Relaxed structures: I4/mmm Tb2O2Te(103) on Pm-3m SrTiO3(110)

2 cells of Tb2O2Te(103) on 3 of SrTiO3(110), with [010] along [001]; the film is strained by −0.4% and −3.2% in the plane and +1.9% along its normal. The learned potential PET-MAD placed the film on the substrate, for up to three pairs of terminations. DFT then relaxed up to 6 Å on each side of the interface, with the rest of the substrate held and the rest of the film rigid, and the same atoms of each slab alone.

The interface (95 O, 21 Sr, 32 Tb, 16 Te and 21 Ti atoms), relaxed in r2SCAN+rVV10:
185
Lattice="3.902 0 0 0 16.5547 0 0 0 56" pbc="T T F"
O 1.954 4.438 7.165
O 1.954 9.956 7.165
O 1.954 15.475 7.165
O 0.002 2.602 8.071
O 0.002 8.12 8.071
O 0.002 13.638 8.071
Sr 0.001 0.075 8.247
Ti 1.952 3.034 8.194
Sr 0.001 5.593 8.247
Ti 1.952 8.552 8.194
Sr 0.001 11.111 8.247
Ti 1.952 14.07 8.194
O 1.952 1.203 9.484
O 1.952 6.721 9.484
O 1.952 12.239 9.484
O 1.95 3.964 9.744
O 1.95 9.482 9.744
O 1.95 15.001 9.744
Ti 1.953 0.065 10.971
Sr 0.001 2.793 11.017
O 0 5.502 10.979
Ti 1.953 5.583 10.971
Sr 0.001 8.312 11.017
O 0 11.02 10.979
Ti 1.953 11.102 10.971
Sr 0.001 13.83 11.017
O 0 16.538 10.979
O 1.951 1.38 12.364
O 1.951 4.139 12.364
O 1.951 6.898 12.364
O 1.951 9.657 12.364
O 1.951 12.416 12.364
O 1.951 15.175 12.364
Sr 0 0 13.743
O 0 2.759 13.743
Ti 1.951 2.759 13.743
Sr 0 5.518 13.743
O 0 8.277 13.743
Ti 1.951 8.277 13.743
Sr 0 11.037 13.743
O 0 13.796 13.743
Ti 1.951 13.796 13.743
O 1.951 1.38 15.123
O 1.951 4.139 15.123
O 1.951 6.898 15.123
O 1.951 9.657 15.123
O 1.951 12.416 15.123
O 1.951 15.175 15.123
O 0 0 16.502
Ti 1.951 0 16.502
Sr 0 2.759 16.502
O 0 5.518 16.502
Ti 1.951 5.518 16.502
Sr 0 8.277 16.502
O 0 11.037 16.502
Ti 1.951 11.037 16.502
Sr 0 13.796 16.502
O 1.951 1.38 17.882
O 1.951 4.139 17.882
O 1.951 6.898 17.882
O 1.951 9.657 17.882
O 1.951 12.416 17.882
O 1.951 15.175 17.882
Sr 0 0 19.261
O 0 2.759 19.261
Ti 1.951 2.759 19.261
Sr 0 5.518 19.261
O 0 8.277 19.261
Ti 1.951 8.277 19.261
Sr 0 11.037 19.261
O 0 13.796 19.261
Ti 1.951 13.796 19.261
O 1.951 4.165 20.574
O 1.952 9.717 20.566
O 1.951 1.417 20.709
O 1.951 6.931 20.678
O 1.952 12.442 20.653
O 1.951 15.183 20.66
Sr 3.901 8.235 21.927
O 0 0.022 22.04
O 0 5.448 21.994
Ti 1.95 5.44 22.029
O 0.001 11.057 21.979
Ti 1.947 11.053 21.95
Sr 3.902 13.818 22.032
Ti 1.951 0.022 22.085
Sr 3.901 2.72 22.057
O 1.952 9.535 23.185
O 1.951 3.948 23.309
O 1.952 12.356 23.426
O 1.951 15.181 23.432
O 1.951 6.708 23.458
O 1.952 1.294 23.613
O 0 8.151 24.535
Sr 3.901 5.609 24.641
Ti 1.951 8.377 24.566
Sr 0.001 16.456 24.607
Ti 1.952 13.617 24.793
O 0 13.877 24.809
Ti 1.948 2.918 25.038
Sr 0 10.921 24.974
O 0.002 2.533 25.16
O 1.95 4.637 25.737
O 1.952 9.584 25.856
O 1.951 12.503 26.165
O 1.953 2.416 26.986
O 0.001 10.775 27.4
Te 1.953 15.665 27.44
Tb 0.002 1.73 27.774
Tb 0.001 12.88 27.877
Tb 1.953 4.634 27.972
Te 0.002 7.186 27.961
Tb 1.952 10.002 28.03
O 0.002 3.729 28.615
O 1.952 12.115 28.778
O 0.001 13.462 30.087
O 1.953 5.04 30.191
Te 1.953 1.564 30.675
Tb 1.953 7.185 30.81
Tb 0.002 15.516 30.822
Tb 0.002 4.271 30.881
Te 0.001 9.874 30.893
Tb 1.952 12.597 30.866
O 0.002 6.372 31.588
O 1.953 14.74 31.555
O 1.952 7.698 33.008
O 0.001 15.976 33.008
Tb 0.001 1.508 33.713
Te 1.954 4.22 33.74
Tb 1.952 9.785 33.713
Te 0.003 12.497 33.74
Tb 0.003 6.923 33.762
Tb 1.954 15.201 33.762
O 1.952 0.731 34.466
O 0.001 9.008 34.466
O 0.001 2.024 35.911
O 1.952 10.301 35.911
Tb 0.001 4.111 36.615
Te 1.954 6.823 36.642
Tb 1.952 12.388 36.615
Te 0.003 15.1 36.642
Tb 1.954 1.249 36.664
Tb 0.003 9.526 36.664
O 1.952 3.334 37.368
O 0.001 11.611 37.368
O 0.001 4.627 38.813
O 1.952 12.904 38.813
Te 0.003 1.148 39.544
Tb 0.001 6.713 39.517
Te 1.954 9.426 39.544
Tb 1.952 14.991 39.517
Tb 1.954 3.852 39.566
Tb 0.003 12.129 39.566
O 1.952 5.937 40.27
O 0.001 14.214 40.27
O 0.001 7.23 41.715
O 1.952 15.507 41.715
Tb 1.952 1.039 42.42
Te 0.003 3.752 42.447
Tb 0.001 9.316 42.42
Te 1.954 12.029 42.447
Tb 1.954 6.455 42.469
Tb 0.003 14.732 42.469
O 0.001 0.263 43.172
O 1.952 8.54 43.172
O 1.952 1.567 44.583
O 0.001 9.844 44.583
Tb 1.952 3.678 45.225
Tb 0.001 11.955 45.225
Te 0.002 6.379 45.345
Te 1.953 14.656 45.345
Tb 0.002 0.769 45.36
Tb 1.953 9.046 45.36
O 0 2.907 45.958
O 1.951 11.184 45.958
O 1.953 4.17 47.432
O 0.002 12.447 47.432
Tb 0.002 3.345 48.09
Tb 1.953 11.623 48.09
Te 1.953 0.71 48.241
Tb 1.95 6.212 48.207
Te 0.002 8.987 48.241
Tb 3.901 14.49 48.207
O 0.002 5.413 48.911
O 1.953 13.691 48.911

The strained slab of I4/mmm Tb2O2Te(103) alone (32 O, 32 Tb and 16 Te atoms), relaxed in r2SCAN+rVV10:
80
Lattice="3.902 0 0 0 16.5547 0 0 0 35.84" pbc="T T F"
O 1.955 2.519 7.051
O 0.004 10.796 7.051
Te 0.004 7.216 7.738
Te 1.956 15.493 7.738
Tb 0.004 1.71 7.76
Tb 1.955 9.987 7.759
Tb 1.954 4.601 7.875
Tb 0.004 12.878 7.875
O 0.003 3.761 8.553
O 1.955 12.038 8.552
O 1.954 5.024 10.024
O 0.003 13.302 10.024
Tb 1.954 7.171 10.629
Tb 0.003 15.448 10.629
Te 1.951 1.56 10.651
Te 0.001 9.838 10.65
Tb 0.003 4.241 10.768
Tb 1.954 12.519 10.768
O 0.003 6.367 11.414
O 1.954 14.644 11.414
O 1.953 7.667 12.84
O 0.002 15.944 12.84
Tb 0.002 1.476 13.544
Tb 1.953 9.754 13.544
Te 1.955 4.189 13.572
Tb 0.003 6.892 13.594
Te 0.004 12.466 13.572
Tb 1.954 15.169 13.594
O 1.952 0.7 14.297
O 0.001 8.977 14.297
O 0.002 1.993 15.742
O 1.953 10.27 15.742
Tb 0.002 4.079 16.447
Tb 1.953 12.357 16.447
Tb 1.954 1.218 16.496
Te 1.955 6.792 16.474
Tb 0.003 9.495 16.496
Te 0.004 15.069 16.474
O 1.952 3.303 17.2
O 0.001 11.58 17.2
O 0.002 4.596 18.645
O 1.953 12.873 18.645
Tb 0.002 6.682 19.349
Tb 1.953 14.96 19.349
Te 0.004 1.117 19.376
Tb 1.954 3.821 19.398
Te 1.955 9.395 19.376
Tb 0.003 12.098 19.398
O 1.952 5.906 20.102
O 0.001 14.183 20.102
O 0.002 7.199 21.547
O 1.953 15.476 21.547
Tb 1.953 1.008 22.251
Te 0.004 3.72 22.278
Tb 1.954 6.424 22.3
Tb 0.002 9.285 22.251
Te 1.955 11.998 22.278
Tb 0.003 14.701 22.3
O 0.001 0.232 23.004
O 1.952 8.509 23.004
O 1.953 1.536 24.414
O 0.002 9.813 24.414
Tb 1.952 3.647 25.057
Tb 0.001 11.924 25.057
Tb 0.002 0.738 25.191
Te 0.002 6.348 25.176
Tb 1.953 9.015 25.191
Te 1.953 14.625 25.176
O 0.001 2.876 25.79
O 1.952 11.153 25.79
O 1.954 4.139 27.264
O 0.003 12.416 27.264
Tb 0.003 3.314 27.921
Tb 1.954 11.591 27.921
Tb 1.95 6.181 28.038
Tb 3.901 14.459 28.038
Te 1.954 0.678 28.072
Te 0.003 8.956 28.072
O 0.003 5.382 28.742
O 1.954 13.659 28.742
